Crystal record: Y2NiPdSn (Imm2)

Y2NiPdSn was modelled from Y2Ni2Si (Immm; itself a constructed crystal) by replacing 50% of the Ni by Pd in an ordered pattern, then replacing Si by Sn.

Method
r2SCAN: meta-GGA DFT (VASP), gave the structure
PBEsol: plane-wave DFT (VASP), relaxed for itself
PET-OMat-S: machine-learned potential, relaxed for itself
v2-sregTM: meta-GGA DFT (VASP), at the r2SCAN geometry

Computing times, on virtual CPUs of a shared Intel Xeon server
Method | k-points | One run
r2SCAN (VASP) | 11×11×11 | not given
r2SCAN (GPAW) | 11×11×11 | 6 min on 8 CPUs
PBEsol (VASP) | 11×11×11 | not given
v2-sregTM (VASP) | 11×11×11 | not given
r2SCAN+rVV10 (VASP) | 11×11×11 | not given
PET-OMat-S | n/a | under 1 s on 1 CPU
One run is the wall time to compute the 5-atom cell from scratch, at fixed geometry with those k-points, plus any analysis of its bands, orbitals and charges, which differs between methods.

The properties listed below are for a state with no moment on Ni. v2-sregTM is a simplified and regularised form of Tao and Mo's meta-GGA. The density of states is a broadened average over interpolated bands, and can be 20% or more from the value at the Fermi level itself.

Properties
Method | Formation energy (eV/atom) | Volume per atom (Å³) | Bulk modulus (GPa) | Density of states at E_F (states/eV per atom)
r2SCAN | −0.787 | 20.94 | n/a | 0.55
PBEsol | −0.777 | 20.32 | n/a | 0.64
PET-OMat-S | −0.748 | 21.17 | 88 | n/a
v2-sregTM | n/a | n/a | n/a | 0.62

It has no band gap in r2SCAN.

Stability
At 0 K, PET-OMat-S finds no imaginary vibration in a supercell of 40 atoms.

Structure
data_Y2NiPdSn
_symmetry_space_group_name_H-M 'Imm2'
_symmetry_Int_Tables_number 44
_cell_length_a 4.411
_cell_length_b 8.257
_cell_length_c 5.749
_cell_angle_alpha 90
_cell_angle_beta 90
_cell_angle_gamma 90
loop_
_atom_site_label
_atom_site_fract_x
_atom_site_fract_y
_atom_site_fract_z
Sn1 0.5 0 0.0153
Ni1 0 0 0.2722
Pd1 0 0 0.7111
Y1 0 0.2951 0.0007